Relaxed surfaces of Ac2Pd6Si (Pmmn)

Miller indices refer to the conventional cell with roughly a = 6.1 Å, b = 8.6 Å, c = 6.4 Å. A slab's termination, or an adsorbate's site, needn't be the most stable one. Unless it was free, the lattice is the bulk crystal's, which may come from another functional.

A (110) slab (12 Ac, 36 Pd and 6 Si atoms), relaxed in LDA:
54
Lattice="6.4947 0 0 0 10.4743 0 0 0 28.3141" pbc="T T F"
Pd 6.075 0.12 7.864
Ac 1.546 2.512 7.885
Pd 0.42 5.357 7.864
Ac 4.948 7.75 7.885
Pd 4.603 2.46 7.991
Pd 1.892 7.697 7.991
Pd 3.186 5.19 8.254
Pd 3.309 10.427 8.254
Si 5.234 4.366 9.216
Si 1.26 9.603 9.216
Ac 5.018 0.956 10.53
Pd 3.225 3.492 10.468
Ac 1.477 6.193 10.53
Pd 3.27 8.729 10.468
Pd 1.915 1.017 10.571
Pd 0.443 3.366 10.591
Pd 4.579 6.254 10.571
Pd 6.052 8.603 10.591
Pd 0.462 1.862 12.824
Pd 1.941 4.245 12.841
Ac 4.988 4.28 12.849
Pd 6.032 7.099 12.824
Ac 1.506 9.517 12.849
Pd 4.553 9.482 12.841
Pd 3.225 1.735 12.979
Pd 3.27 6.972 12.979
Si 5.204 0.923 14.157
Si 1.291 6.16 14.157
Pd 3.225 0.11 15.335
Pd 3.27 5.347 15.335
Ac 1.506 2.803 15.465
Pd 4.553 2.837 15.473
Pd 6.032 5.22 15.49
Ac 4.988 8.04 15.465
Pd 1.941 8.075 15.473
Pd 0.462 10.457 15.49
Pd 1.915 0.828 17.743
Pd 6.052 3.717 17.723
Pd 4.579 6.065 17.743
Pd 0.443 8.954 17.723
Ac 5.018 0.889 17.784
Pd 3.27 3.59 17.846
Ac 1.477 6.126 17.784
Pd 3.225 8.828 17.846
Si 1.26 2.716 19.098
Si 5.234 7.953 19.098
Pd 3.309 1.893 20.06
Pd 3.186 7.13 20.06
Pd 1.892 4.622 20.323
Pd 4.603 9.859 20.323
Pd 6.075 1.725 20.45
Ac 4.948 4.57 20.429
Pd 0.42 6.963 20.45
Ac 1.546 9.807 20.429

A (021) slab (12 Ac, 36 Pd and 6 Si atoms), relaxed in LDA:
54
Lattice="5.9606 0 0 0 15.5854 0 0 0 26.5804" pbc="T T F"
Pd 0 0.82 8.237
Pd 2.981 0.82 8.237
Ac 1.49 13.821 8.726
Ac 1.49 6.306 8.813
Pd 4.47 14.27 9.023
Si 1.49 2.414 9.081
Pd 4.47 6.184 9.35
Pd 0.135 11.087 9.43
Pd 2.845 11.087 9.43
Pd 3.079 3.954 9.843
Pd 5.862 3.954 9.843
Pd 1.49 8.841 10.434
Si 4.47 12.442 10.449
Ac 4.47 8.881 10.627
Pd 1.49 0.603 10.709
Ac 4.47 1.27 10.678
Pd 0.092 6.296 11.522
Pd 2.889 6.296 11.522
Pd 3.025 14.07 11.545
Pd 5.916 14.07 11.545
Ac 1.49 11.544 12.16
Ac 1.49 3.559 12.395
Pd 4.47 4.159 12.364
Si 1.49 7.868 12.671
Pd 4.47 11.707 12.697
Pd 0.163 0.784 13.164
Pd 2.817 0.784 13.164
Pd 3.143 9.389 13.416
Pd 5.798 9.389 13.416
Si 4.47 2.305 13.91
Pd 1.49 14.051 13.883
Pd 1.49 6.014 14.216
Ac 4.47 6.613 14.186
Ac 4.47 14.214 14.421
Pd 0.045 11.688 15.036
Pd 2.936 11.688 15.036
Pd 3.072 3.876 15.059
Pd 5.869 3.876 15.059
Ac 1.49 8.903 15.903
Pd 4.47 9.57 15.871
Ac 1.49 1.292 15.953
Pd 4.47 1.332 16.146
Si 1.49 13.316 16.131
Pd 0.099 6.219 16.738
Pd 2.882 6.219 16.738
Pd 1.49 3.989 17.23
Pd 3.115 14.671 17.151
Pd 5.826 14.671 17.151
Si 4.47 7.758 17.499
Pd 1.49 11.488 17.557
Ac 4.47 3.866 17.768
Ac 4.47 11.937 17.854
Pd 0 9.352 18.343
Pd 2.98 9.352 18.343

A (120) slab (12 Ac, 36 Pd and 6 Si atoms), relaxed in LDA with the first 22 atoms held:
54
Lattice="6.4947 0 0 0 14.7071 0 0 0 26.4579" pbc="T T F"
Pd 3.236 3.728 11.447
Pd 6.019 11.159 11.391
Pd 3.259 10.98 11.52
Pd 0.475 3.548 11.576
Ac 1.487 13.42 12.246
Pd 4.514 13.4 12.218
Si 1.27 9.822 12.356
Ac 1.487 6.225 12.466
Pd 4.514 6.245 12.494
Pd 0.475 1.39 13.136
Pd 3.259 8.665 13.192
Pd 3.236 1.21 13.266
Pd 6.019 8.486 13.322
Pd 1.98 3.63 13.964
Ac 5.008 3.65 13.992
Si 5.224 0.053 14.102
Pd 1.98 11.183 14.24
Ac 5.008 11.163 14.212
Pd 6.019 6.327 14.881
Pd 3.236 13.603 14.938
Pd 3.259 6.148 15.011
Pd 0.475 13.424 15.067
Pd 6.023 1.252 8.115
Pd 3.296 1.213 8.408
Ac 1.508 3.593 8.693
Pd 4.667 3.593 8.778
Si 1.309 0.009 8.959
Ac 1.49 11.123 9.003
Pd 4.516 11.212 9.191
Pd 0.42 6.255 9.635
Pd 6.039 13.355 9.707
Pd 3.213 13.499 9.754
Pd 3.158 6.017 9.919
Ac 4.896 8.456 10.335
Pd 1.817 8.487 10.444
Si 5.227 4.915 10.609
Ac 5.032 1.317 10.778
Pd 1.926 1.374 10.819
Pd 4.568 8.501 15.639
Ac 1.462 8.559 15.68
Si 1.268 4.961 15.849
Pd 4.678 1.388 16.014
Ac 1.598 1.42 16.123
Pd 3.337 3.858 16.539
Pd 3.282 11.084 16.704
Pd 6.075 3.621 16.823
Pd 0.456 11.228 16.751
Pd 1.979 13.37 17.267
Si 5.186 9.866 17.499
Ac 5.005 13.459 17.455
Pd 1.827 6.283 17.68
Ac 4.987 6.283 17.765
Pd 3.199 8.663 18.05
Pd 0.472 8.624 18.342
